Relaxed surfaces of Mo4TiMn3 (R-3m)

Miller indices refer to the conventional cell with roughly a = 8.7 Å, c = 5.3 Å. A slab's termination, or an adsorbate's site, needn't be the most stable one. Unless it was free, the lattice is the bulk crystal's, which may come from another functional.

A (10-11) slab (9 Mn, 12 Mo and 3 Ti atoms, net moment 13.8 μB), relaxed in r2SCAN with the first 8 atoms held:
24
Lattice="5.3185 0 0 -1.7623 5.018 0 0 0 25.5963" pbc="T T F"
Ti 0.897 1.266 11.709
Mn 3.556 1.266 11.709
Mn 0.016 3.775 11.709
Mo 2.675 3.775 11.709
Mn 0.016 0.022 13.888
Mo 2.675 0.022 13.888
Mo -0.865 2.531 13.888
Mo 1.794 2.531 13.888
Ti 2.661 3.755 7.155
Mo 0.873 1.231 7.34
Mn 3.51 1.255 7.446
Mn 0.021 3.728 7.446
Mn 1.783 2.515 9.421
Mo 0.002 0.003 9.487
Mo 4.423 2.507 9.552
Mo 0.9 5.004 9.552
Ti 2.712 3.826 16.048
Mo 0.893 1.26 16.071
Mn 3.523 1.315 16.12
Mn 0.073 3.76 16.12
Mo 2.678 0.037 18.227
Mo 0.057 0.08 18.166
Mo -0.852 2.539 18.227
Mn 1.817 2.564 18.187

A (11-20) slab (9 Mn, 12 Mo and 3 Ti atoms, net moment 14 μB), relaxed in r2SCAN with the first 8 atoms held:
24
Lattice="5.3185 0 0 1.7939 5.0402 0 0 0 25.5482" pbc="T T F"
Mn 1.778 1.26 11.689
Mo 4.437 1.26 11.689
Mo 2.675 3.78 11.689
Mn 5.334 3.78 11.689
Mn 0 0 13.859
Ti 2.659 0 13.859
Mo 0.897 2.52 13.859
Mo 3.556 2.52 13.859
Mo 4.457 1.252 7.328
Mo 2.655 3.788 7.328
Mn 1.843 1.262 7.404
Mn 5.269 3.779 7.404
Mn 3.556 2.52 9.446
Mo 0 0 9.467
Mo 2.659 0 9.543
Ti 0.897 2.52 9.545
Mo 4.469 1.239 16.042
Mo 2.644 3.801 16.042
Mn 1.839 1.311 16.095
Mn 5.273 3.729 16.095
Mo 0 0 18.106
Mn 3.556 2.52 18.122
Mo 2.659 0 18.2
Ti 0.897 2.52 18.358

A (01-12) slab (15 Mn, 20 Mo and 5 Ti atoms, net moment 23.9 μB), relaxed in r2SCAN with the first 16 atoms held:
40
Lattice="5.3185 0 0 0 8.6785 0 0 0 26.0406" pbc="T T F"
Mn 0.016 2.17 11.13
Mo 2.675 2.17 11.13
Mn 0.016 6.509 11.13
Mo 2.675 6.509 11.13
Mo 1.794 0 12.39
Mo 4.453 0 12.39
Mn 1.794 4.339 12.39
Ti 4.453 4.339 12.39
Mo 0.913 2.17 13.65
Mn 3.572 2.17 13.65
Mo 0.913 6.509 13.65
Mn 3.572 6.509 13.65
Mn 0.032 0 14.91
Ti 2.691 0 14.91
Mo 0.032 4.339 14.91
Mo 2.691 4.339 14.91
Ti 2.76 4.339 7.31
Mo 2.725 0 7.497
Mo 5.2 0 7.467
Mn 0.121 4.339 7.493
Mn 1.798 2.204 8.589
Mo 4.435 2.164 8.583
Mn 1.798 6.474 8.589
Mo 4.435 6.515 8.583
Ti 0.824 0 9.836
Mn 3.474 0 9.843
Mo 0.9 4.339 9.898
Mo 3.548 4.339 9.858
Mn 1.833 2.213 16.21
Mo 4.493 2.164 16.161
Mn 1.833 6.465 16.21
Mo 4.493 6.515 16.161
Mo 0.927 0 17.445
Mo 3.557 0 17.43
Mn 3.601 4.339 17.421
Ti 0.972 4.339 17.545
Mo 2.593 2.141 18.526
Mo 2.593 6.538 18.526
Mn 5.208 2.123 18.659
Mn 5.208 6.555 18.659

A (21-31) slab (15 Mn, 20 Mo and 5 Ti atoms, net moment 26.1 μB), relaxed in r2SCAN with the first 16 atoms held:
40
Lattice="5.3185 0 0 0.0316 8.7171 0 0 0 25.9903" pbc="T T F"
Mn 1.778 2.173 11.113
Mo 4.437 2.173 11.113
Mn 1.794 6.531 11.113
Ti 4.453 6.531 11.113
Mo 0 0 12.368
Mo 2.659 0 12.368
Mn 0.016 4.359 12.368
Mo 2.675 4.359 12.368
Ti 0.897 2.186 13.622
Mn 3.556 2.186 13.622
Mo 0.913 6.544 13.622
Mn 3.572 6.544 13.622
Mn 1.778 0.013 14.877
Mo 4.437 0.013 14.877
Mo 1.794 4.371 14.877
Mo 4.453 4.371 14.877
Mo 4.362 4.315 7.437
Mn 1.649 4.478 7.407
Mo 4.327 0.007 7.517
Mo 1.742 8.592 7.489
Ti 2.645 2.156 8.513
Mn 5.283 6.463 8.514
Mn 5.295 2.195 8.599
Mo 2.666 6.561 8.612
Mn 3.589 0.026 9.849
Mo 3.557 4.34 9.832
Mo 0.957 8.705 9.821
Mo 0.905 4.337 9.876
Mn 0.025 6.58 16.016
Mo 2.68 2.154 16.134
Mn 0.023 2.209 16.189
Ti 2.703 6.554 16.174
Mo 3.589 0.003 17.391
Mn 3.539 4.272 17.382
Mo 0.871 4.405 17.436
Mo 0.928 8.676 17.448
Mo 4.759 6.488 18.333
Mn 1.862 2.214 18.536
Ti 4.552 2.146 18.675
Mn 2.145 6.448 18.76

A (10-10) slab (15 Mn, 20 Mo and 5 Ti atoms, net moment 25 μB), relaxed in r2SCAN with the first 16 atoms held:
40
Lattice="5.35 0 0 0 8.6785 0 0 0 25.9738" pbc="T T F"
Mn 0 2.17 11.108
Mo 2.675 2.17 11.108
Mn 0 6.509 11.108
Mo 2.675 6.509 11.108
Mo 1.783 0 12.361
Ti 4.458 0 12.361
Mn 1.783 4.339 12.361
Mo 4.458 4.339 12.361
Mo 0.892 2.17 13.613
Mn 3.567 2.17 13.613
Mo 0.892 6.509 13.613
Mn 3.567 6.509 13.613
Mn 0 0 14.866
Mo 2.675 0 14.866
Mo 0 4.339 14.866
Ti 2.675 4.339 14.866
Ti 2.691 0 7.375
Mn 0.185 4.339 7.398
Mo 0.033 0 7.506
Mo 2.793 4.339 7.465
Mn 1.801 2.202 8.613
Mo 4.455 2.16 8.561
Mn 1.801 6.477 8.613
Mo 4.455 6.519 8.561
Mo 0.829 0 9.805
Mn 3.464 0 9.794
Mo 3.576 4.339 9.841
Ti 0.907 4.339 9.889
Mo 4.465 2.134 16.113
Mn 1.77 2.164 16.139
Mn 1.77 6.514 16.139
Mo 4.465 6.544 16.113
Mo 3.515 0 17.385
Mo 0.917 4.339 17.392
Mn 3.613 4.339 17.395
Ti 0.869 0 17.457
Mo 2.531 2.183 18.435
Mo 2.531 6.496 18.435
Mn 5.16 2.292 18.607
Mn 5.16 6.387 18.607

A (11-23) slab (21 Mn, 28 Mo and 7 Ti atoms, net moment 34.2 μB), relaxed in r2SCAN with the first 20 atoms held:
56
Lattice="5.3185 0 0 1.7623 13.2595 0 0 0 26.2462" pbc="T T F"
Mn 1.778 1.891 11.474
Mo 4.437 1.891 11.474
Mo 2.659 8.52 11.474
Mo 5.318 8.52 11.474
Mn 1.778 6.151 12.298
Mo 4.437 6.151 12.298
Ti 2.659 12.781 12.298
Mn 5.318 12.781 12.298
Mo 0.897 3.781 13.123
Mo 3.556 3.781 13.123
Mn 1.778 10.411 13.123
Mo 4.437 10.411 13.123
Mo 2.675 1.412 13.948
Mn 5.334 1.412 13.948
Mn 3.556 8.041 13.948
Ti 6.215 8.041 13.948
Mo 2.675 5.672 14.773
Mn 5.334 5.672 14.773
Mo 3.556 12.302 14.773
Mo 6.215 12.302 14.773
Ti 4.5 0.608 7.347
Mn 1.855 0.462 7.5
Mo 2.641 11.384 8.18
Mn 5.287 11.421 8.244
Mo 1.644 4.721 8.287
Mo 4.488 4.716 8.308
Ti 4.428 8.881 8.817
Mo 0.884 2.396 8.982
Mn 3.57 2.362 9.018
Mn 1.795 9.042 9.071
Mo 0.885 6.634 9.801
Mo 1.774 13.241 9.809
Mo 2.668 0.018 9.871
Mn 3.561 6.627 9.851
Mn 3.542 10.829 10.541
Ti 2.59 4.261 10.621
Mn 5.244 4.281 10.63
Mo 6.183 10.885 10.665
Ti 4.47 3.279 15.582
Mn 1.813 3.352 15.612
Mo 2.701 9.92 15.586
Mn 5.363 9.951 15.638
Mo 0.916 0.955 16.385
Mo 1.783 7.535 16.44
Mn 3.541 0.899 16.481
Mo 4.473 7.554 16.453
Mo 0.871 5.211 17.234
Mn 3.537 5.196 17.188
Mn 1.812 11.826 17.233
Ti 4.498 11.785 17.347
Mo 6.126 9.453 17.9
Mo 5.325 2.782 17.982
Mo 2.646 2.862 18.005
Mn 3.419 9.404 18.037
Mo 4.446 0.514 18.729
Mn 1.76 0.54 18.838

A (31-42) slab (21 Mn, 28 Mo and 7 Ti atoms, net moment 36.7 μB), relaxed in r2SCAN with the first 20 atoms held:
56
Lattice="5.3185 0 0 -1.7307 13.3016 0 0 0 26.2096" pbc="T T F"
Mn 0.032 5.73 11.461
Ti 2.691 5.73 11.461
Mo -0.834 12.38 11.461
Mo 1.825 12.38 11.461
Mo 0.913 3.359 12.283
Mn 3.572 3.359 12.283
Mn 0.047 10.01 12.283
Mo 2.707 10.01 12.283
Mn 1.794 0.989 13.105
Ti 4.453 0.989 13.105
Mo 0.929 7.639 13.105
Mo 3.588 7.639 13.105
Mn 1.81 5.269 13.927
Mo 4.469 5.269 13.927
Mo 0.944 11.92 13.927
Mn 3.604 11.92 13.927
Mo 0.032 2.898 14.749
Mo 2.691 2.898 14.749
Ti -0.834 9.549 14.749
Mn 1.825 9.549 14.749
Mn 1.524 11.101 7.279
Mo -1.095 11.036 7.724
Ti 0.878 1.964 8.148
Mo 2.633 8.679 8.241
Mn 3.551 1.875 8.277
Mo -0.025 8.603 8.256
Mo 0.904 6.245 8.984
Mn 3.543 6.222 8.987
Mo 2.808 12.819 8.951
Mn 0.158 12.982 9.006
Mo 4.507 3.844 9.749
Mo 1.797 3.857 9.805
Ti 0.874 10.508 9.811
Mn 3.517 10.392 9.927
Mn 0.05 1.47 10.599
Mo -0.829 8.106 10.621
Mn 1.824 8.079 10.612
Mo 2.696 1.486 10.65
Mo 0.927 0.516 15.554
Mn 0 7.129 15.576
Mo 2.66 7.178 15.606
Mn 3.577 0.545 15.681
Mn 3.606 4.789 16.376
Mo 0.069 11.467 16.425
Mo 2.721 11.459 16.359
Ti 0.927 4.789 16.479
Mn 1.846 2.348 17.152
Mo 4.488 2.443 17.225
Mo 0.952 9.051 17.198
Mn 3.655 9.134 17.315
Mn 0.001 0.032 17.941
Mo -0.752 6.733 17.874
Mo 1.859 6.854 17.92
Ti 2.696 0.113 18.208
Mn 1.944 10.924 18.755
Mo -0.767 11.021 18.762

A (12-32) slab (18 Mn, 24 Mo and 6 Ti atoms, net moment 36.3 μB), relaxed in r2SCAN with the first 16 atoms held:
48
Lattice="6.1503 0 0 -3.0478 9.7115 0 0 0 25.411" pbc="T T F"
Mo 0 0 11.245
Mn 3.075 0 11.245
Ti -1.524 4.856 11.245
Mo 1.551 4.856 11.245
Mn 0.014 2.917 12.219
Mn 3.089 2.917 12.219
Mo -1.51 7.773 12.219
Mo 1.565 7.773 12.219
Ti 1.551 0.978 13.192
Mo 4.626 0.978 13.192
Mo 0.027 5.834 13.192
Mn 3.103 5.834 13.192
Mo 1.565 3.895 14.166
Mo 4.64 3.895 14.166
Mn 0.041 8.751 14.166
Mn 3.116 8.751 14.166
Mn 3.124 7.804 7.269
Ti 1.487 3.314 7.383
Mo 4.692 3.351 7.514
Mo -0.012 7.699 7.475
Mn 0.022 1.044 8.224
Mn 3.079 1.049 8.206
Mo -1.491 5.774 8.267
Mo 1.554 5.829 8.34
Mo -1.47 8.706 9.212
Mo 3.082 3.888 9.341
Ti 1.541 8.657 9.25
Mn 0.03 3.819 9.406
Mo 1.545 1.926 10.246
Mo 4.619 1.915 10.244
Mn -0.013 6.81 10.292
Mn 3.133 6.816 10.294
Mn 0.013 1.936 15.194
Mo 3.112 1.954 15.176
Mo -1.523 6.837 15.155
Ti 1.578 6.788 15.171
Mn 3.149 4.892 15.94
Mn -0.044 4.929 16.062
Mo -1.485 9.694 16.153
Mo 1.604 9.709 16.193
Mo 1.578 3.03 17.094
Mo 3.153 7.656 17.081
Ti 4.626 3.082 17.172
Mn 0.062 7.712 17.235
Mo 1.618 5.375 17.803
Mo -1.661 5.616 17.855
Mn 0.088 0.926 18.069
Mn 3.037 0.882 18.095
